Relaxed surfaces of Mg4NiRh6Bi6 (Im-3m)

Miller indices refer to the conventional cell with roughly a = 8.6 Å. A slab's termination, or an adsorbate's site, needn't be the most stable one. Unless it was free, the lattice is the bulk crystal's, which may come from another functional.

A (211) slab (18 Bi, 12 Mg, 3 Ni and 18 Rh atoms), relaxed in r2SCAN+rVV10:
51
Lattice="7.498 0 0 0 12.2442 0 0 0 25.0638" pbc="T T F"
Bi 4.213 6.486 7.624
Bi 6.544 1.971 7.703
Mg 3.61 3.585 7.672
Bi 6.464 10.236 7.8
Rh 6.184 4.528 8.363
Mg 1.209 5.861 8.621
Rh 6.456 7.672 8.555
Ni 5.215 0.011 9.016
Rh 1.201 3.016 8.979
Rh 1.071 9.315 9.149
Mg 1.032 12.209 9.17
Bi 3.49 10.333 9.796
Bi 3.433 1.771 10.003
Rh 3.711 4.655 10.012
Rh 3.858 7.64 10.067
Bi 5.994 6.018 10.503
Mg 6.194 2.904 10.667
Mg 6.201 9.218 10.817
Bi 6.501 12.19 11.233
Bi 1.501 4.173 11.44
Bi 1.578 7.964 11.415
Rh 1.257 1.482 11.637
Rh 1.334 10.711 11.627
Rh 3.749 2.974 12.532
Ni 0 6.11 12.532
Mg 3.749 6.072 12.532
Rh 3.749 9.305 12.532
Mg 3.749 12.079 12.532
Rh 6.241 1.482 13.427
Rh 6.164 10.711 13.437
Bi 5.997 4.173 13.624
Bi 5.92 7.964 13.649
Bi 0.997 12.19 13.83
Mg 1.297 9.218 14.246
Mg 1.304 2.904 14.397
Bi 1.504 6.018 14.56
Rh 3.64 7.64 14.997
Bi 4.065 1.771 15.061
Rh 3.787 4.655 15.052
Bi 4.008 10.333 15.268
Rh 6.427 9.315 15.915
Mg 6.466 12.209 15.894
Ni 2.283 0.011 16.048
Rh 6.297 3.016 16.085
Mg 6.289 5.861 16.443
Rh 1.042 7.672 16.509
Rh 1.314 4.528 16.701
Bi 1.034 10.236 17.264
Bi 0.954 1.971 17.361
Mg 3.888 3.585 17.392
Bi 3.285 6.486 17.44

A (211) slab (18 Bi, 12 Mg, 3 Ni and 18 Rh atoms), relaxed in r2SCAN+rVV10 with the first 20 atoms held:
51
Lattice="7.498 0 0 0 12.2442 0 0 0 24.6594" pbc="T T F"
Bi 0.964 0 10.36
Mg 1.25 3.061 10.765
Mg 1.25 9.183 10.765
Bi 1.536 6.122 11.169
Bi 4.035 1.881 11.446
Bi 4.035 10.363 11.446
Rh 3.749 4.592 11.648
Rh 3.749 7.653 11.648
Ni 2.499 0 12.532
Mg 6.248 0 12.532
Rh 6.248 3.061 12.532
Mg 6.248 6.122 12.532
Rh 6.248 9.183 12.532
Rh 1.25 4.592 13.416
Rh 1.25 7.653 13.416
Bi 0.964 1.881 13.618
Bi 0.964 10.363 13.618
Bi 3.463 6.122 13.895
Mg 3.749 3.061 14.299
Mg 3.749 9.183 14.299
Bi 6.881 0 7.378
Mg 5.828 2.671 7.62
Mg 5.828 9.573 7.62
Bi 1.517 4.188 7.739
Bi 1.517 8.056 7.739
Rh 1.336 1.628 8.368
Rh 1.336 10.616 8.368
Mg 3.79 0 8.662
Rh 3.662 3.172 9.032
Ni 0.184 6.122 9.003
Rh 3.662 9.073 9.032
Mg 3.616 6.122 9.149
Rh 6.208 1.467 9.899
Rh 6.208 10.777 9.899
Bi 5.978 4.305 10.035
Bi 5.978 7.939 10.035
Bi 4.031 0 14.543
Rh 6.24 1.485 15.082
Rh 6.24 10.759 15.082
Bi 6.546 4.194 15.212
Bi 6.546 8.05 15.212
Rh 1.466 3.178 15.924
Mg 1.4 6.122 15.919
Rh 1.466 9.066 15.924
Ni 4.889 6.122 16.02
Mg 1.237 0 16.355
Rh 3.628 1.549 16.569
Rh 3.628 10.695 16.569
Bi 3.573 4.139 17.253
Bi 3.573 8.106 17.253
Bi 5.787 0 17.401

A (111) slab (30 Bi, 20 Mg, 5 Ni and 30 Rh atoms), relaxed in r2SCAN+rVV10 with the first 31 atoms held:
85
Lattice="12.2442 0 0 6.1221 10.6038 0 0 0 25.993" pbc="T T F"
Ni 0 0 11.265
Bi 6.122 1.363 12.229
Bi 4.241 4.62 12.229
Bi 8.003 4.62 12.229
Mg 3.061 1.767 12.515
Mg 9.183 1.767 12.515
Rh 10.714 4.418 12.515
Rh 13.775 4.418 12.515
Mg 6.122 7.069 12.515
Rh 9.183 7.069 12.515
Mg 12.244 7.069 12.515
Rh 15.305 7.069 12.515
Rh 10.714 9.72 12.515
Rh 13.775 9.72 12.515
Bi 12.244 2.172 12.801
Bi 8.003 9.518 12.801
Bi 16.486 9.518 12.801
Ni 6.122 3.535 13.764
Bi 12.244 4.897 14.728
Bi 10.363 8.155 14.728
Bi 14.125 8.155 14.728
Mg 0 0 15.014
Rh 3.061 0 15.014
Mg 6.122 0 15.014
Rh 9.183 0 15.014
Rh 1.531 2.651 15.014
Rh 10.714 2.651 15.014
Mg 3.061 5.302 15.014
Mg 9.183 5.302 15.014
Rh 4.592 7.953 15.014
Rh 7.653 7.953 15.014
Bi 12.244 4.851 7.051
Bi 10.323 8.178 7.051
Bi 14.165 8.178 7.051
Mg 0 0 7.337
Bi 4.107 2.371 7.513
Bi 8.138 2.371 7.513
Bi 6.122 5.862 7.513
Mg 6.122 0.118 7.818
Rh 10.827 2.706 7.79
Rh 13.661 2.706 7.79
Mg 3.164 5.243 7.818
Mg 9.081 5.243 7.818
Rh 7.757 8.023 7.79
Rh 16.731 8.023 7.79
Rh 9.174 10.478 7.79
Rh 15.314 10.478 7.79
Ni 12.244 7.069 8.701
Mg 6.122 3.535 9.737
Bi 1.876 1.083 9.804
Bi 10.369 1.083 9.804
Bi 6.122 8.438 9.804
Rh 4.611 0.969 10.005
Rh 7.633 0.969 10.005
Rh 3.144 3.509 10.005
Rh 9.1 3.509 10.005
Mg 12.244 3.624 9.992
Rh 4.655 6.127 10.005
Rh 7.589 6.127 10.005
Mg 9.26 8.792 9.992
Mg 15.228 8.792 9.992
Bi 10.367 5.985 10.319
Bi 14.122 5.985 10.319
Bi 12.244 9.237 10.319
Bi 4.261 2.46 15.227
Bi 7.984 2.46 15.227
Bi 6.122 5.684 15.227
Ni 12.244 7.069 16.309
Rh 4.735 0.822 17.248
Rh 7.509 0.822 17.248
Mg 12.244 3.363 17.232
Rh 3.08 3.69 17.248
Rh 9.164 3.69 17.248
Rh 4.467 6.092 17.248
Rh 7.778 6.092 17.248
Mg 9.035 8.922 17.232
Mg 15.454 8.922 17.232
Bi 2.092 1.208 17.482
Bi 10.152 1.208 17.482
Bi 6.122 8.188 17.482
Mg 6.122 3.535 17.718
Ni 0 0 17.983
Bi 10.347 5.974 17.96
Bi 14.141 5.974 17.96
Bi 12.244 9.26 17.96

A (100) slab (18 Bi, 12 Mg, 3 Ni and 18 Rh atoms), relaxed in r2SCAN+rVV10:
51
Lattice="8.658 0 0 0 8.658 0 0 0 27.4469" pbc="T T F"
Rh 0 3.851 7.444
Mg 2.31 2.573 7.655
Mg 6.348 2.573 7.655
Bi 4.329 4.766 7.768
Bi 0 5.971 9.074
Bi 2.664 8.53 9.08
Bi 5.994 8.53 9.08
Rh 4.329 2.173 9.405
Bi 0 2.556 9.639
Rh 2.191 4.322 9.623
Rh 6.467 4.322 9.623
Ni 0 8.575 9.576
Rh 4.329 6.494 9.767
Bi 4.329 4.243 11.184
Mg 2.305 1.914 11.446
Mg 6.353 1.914 11.446
Rh 4.329 0.048 11.475
Rh 0 4.539 11.531
Mg 2.072 6.534 11.463
Mg 6.586 6.534 11.463
Bi 0 8.633 12.103
Rh 2.191 0.018 13.723
Rh 6.467 0.018 13.723
Bi 4.329 1.665 13.723
Rh 0 2.167 13.723
Bi 1.664 4.295 13.723
Ni 4.329 4.321 13.723
Bi 6.993 4.295 13.723
Rh 0 6.482 13.723
Bi 4.329 7 13.723
Bi 0 8.633 15.344
Rh 0 4.539 15.916
Rh 4.329 0.048 15.972
Mg 2.305 1.914 16.001
Mg 6.353 1.914 16.001
Mg 2.072 6.534 15.984
Mg 6.586 6.534 15.984
Bi 4.329 4.243 16.263
Rh 4.329 6.494 17.68
Bi 0 2.556 17.808
Rh 2.191 4.322 17.824
Rh 6.467 4.322 17.824
Ni 0 8.575 17.871
Rh 4.329 2.173 18.042
Bi 0 5.971 18.373
Bi 2.664 8.53 18.367
Bi 5.994 8.53 18.367
Bi 4.329 4.766 19.679
Mg 2.31 2.573 19.792
Mg 6.348 2.573 19.792
Rh 0 3.851 20.003

A (110) slab (12 Bi, 8 Mg, 2 Ni and 12 Rh atoms), relaxed in r2SCAN+rVV10 with the first 15 atoms held:
34
Lattice="7.498 0 0 -2.4993 7.0692 0 0 0 25.1737" pbc="T T F"
Rh 3.749 0 10.291
Mg 1.25 1.767 10.291
Rh -1.25 3.535 10.291
Mg 3.749 5.302 10.291
Bi 5.962 1.086 11.471
Bi -0.964 5.983 11.471
Rh 3.749 2.651 11.822
Rh 1.25 4.418 11.822
Ni 0 0 13.352
Mg 3.749 0 13.352
Bi 1.536 2.172 13.352
Mg -1.25 3.535 13.352
Bi 3.463 4.897 13.352
Rh 3.749 2.651 14.883
Rh 1.25 4.418 14.883
Bi 0.979 1.385 7.044
Bi 4.019 5.684 7.044
Ni 2.499 3.535 7.502
Mg 3.749 0 7.602
Mg -1.25 3.535 7.602
Rh 6.264 0.873 8.713
Rh -1.265 6.196 8.713
Bi 4.038 2.446 9.127
Bi 0.96 4.623 9.127
Bi 5.957 1.089 15.097
Bi -0.959 5.98 15.097
Rh 3.749 0 16.25
Rh -1.25 3.535 16.25
Mg 1.373 1.941 16.585
Mg 3.626 5.128 16.585
Rh 6.475 0.724 17.541
Rh -1.476 6.346 17.541
Bi 4.248 2.298 17.761
Bi 0.751 4.771 17.761

A (110) slab (24 Bi, 16 Mg, 4 Ni and 24 Rh atoms), relaxed in r2SCAN+rVV10:
68
Lattice="7.498 0 0 -2.4993 14.1384 0 0 0 26.7042" pbc="T T F"
Bi 6.502 1.326 7.11
Bi 3.51 5.646 7.26
Ni 5.098 3.506 7.664
Mg 1.1 3.475 7.775
Mg 1.008 13.964 7.766
Rh 1.14 0.88 8.767
Bi 6.513 5.139 8.928
Bi 5.809 9.425 8.899
Rh 3.661 13.499 8.887
Rh 1.524 6.017 8.979
Rh 3.716 7.674 9.044
Bi 1.786 11.439 8.996
Bi 3.42 2.359 9.171
Mg -1.279 12.343 9.885
Mg 1.177 8.662 9.984
Mg 6.314 2.129 10.058
Mg 3.799 5.191 10.326
Rh 1.088 13.955 10.365
Rh 1.211 3.513 10.472
Rh -1.189 7.224 10.523
Rh 3.908 10.716 10.46
Bi 1.448 1.005 11.465
Bi 3.449 13.173 11.469
Bi 0.953 5.957 11.595
Bi 4.016 8.279 11.558
Rh 6.184 4.429 11.663
Rh -1.17 9.779 11.788
Rh 1.334 11.472 11.817
Rh 3.74 2.571 11.855
Mg 3.742 0.058 13.352
Bi 6.023 2.247 13.352
Mg 1.446 3.411 13.352
Bi 4.104 4.905 13.352
Ni 2.55 7.067 13.352
Mg -1.26 7.254 13.352
Bi 1.015 9.248 13.352
Mg 3.764 10.786 13.352
Bi -0.892 12 13.352
Ni 4.963 14.129 13.352
Rh 3.74 2.571 14.849
Rh -1.17 9.779 14.916
Rh 1.334 11.472 14.887
Rh 6.184 4.429 15.041
Bi 0.953 5.957 15.109
Bi 4.016 8.279 15.146
Bi 1.448 1.005 15.239
Bi 3.449 13.173 15.235
Rh 1.211 3.513 16.232
Rh -1.189 7.224 16.181
Rh 3.908 10.716 16.244
Rh 1.088 13.955 16.339
Mg 3.799 5.191 16.378
Mg 6.314 2.129 16.646
Mg 1.177 8.662 16.72
Mg -1.279 12.343 16.819
Bi 3.42 2.359 17.533
Rh 1.524 6.017 17.725
Rh 3.716 7.674 17.66
Bi 1.786 11.439 17.708
Bi 6.513 5.139 17.776
Bi 5.809 9.425 17.805
Rh 3.661 13.499 17.817
Rh 1.14 0.88 17.937
Mg 1.1 3.475 18.929
Mg 1.008 13.964 18.938
Ni 5.098 3.506 19.04
Bi 3.51 5.646 19.444
Bi 6.502 1.326 19.595
